Relaxed structures: CuSn with Sb on 1 of 10 Sn sites

The cell and atoms relaxed within their starting symmetry. The learned potential PET-MAD chose the sites of any additives.

The crystal (Cu10SbSn9), relaxed in r2SCAN:
{"group": "C2", "cell": {"a": 15.956, "b": 7.191, "c": 6.507, "beta": 90.51}, "sites": [["Cu", "4c", 0.0494, 0.3489, 0.6508], ["Cu", "4c", 0.0504, 0.8504, 0.1489], ["Cu", "4c", 0.1486, 0.3482, 0.9518], ["Cu", "4c", 0.1501, 0.8522, 0.4505], ["Cu", "4c", 0.2497, 0.3502, 0.2501], ["Sb", "2a", 0, 0.1816, 0], ["Sn", "2b", 0, 0.0151, 0.5], ["Sn", "4c", 0.1002, 0.6823, 0.7992], ["Sn", "4c", 0.1007, 0.5194, 0.3032], ["Sn", "4c", 0.2004, 0.1838, 0.6004], ["Sn", "4c", 0.202, 0.016, 0.1011]]}
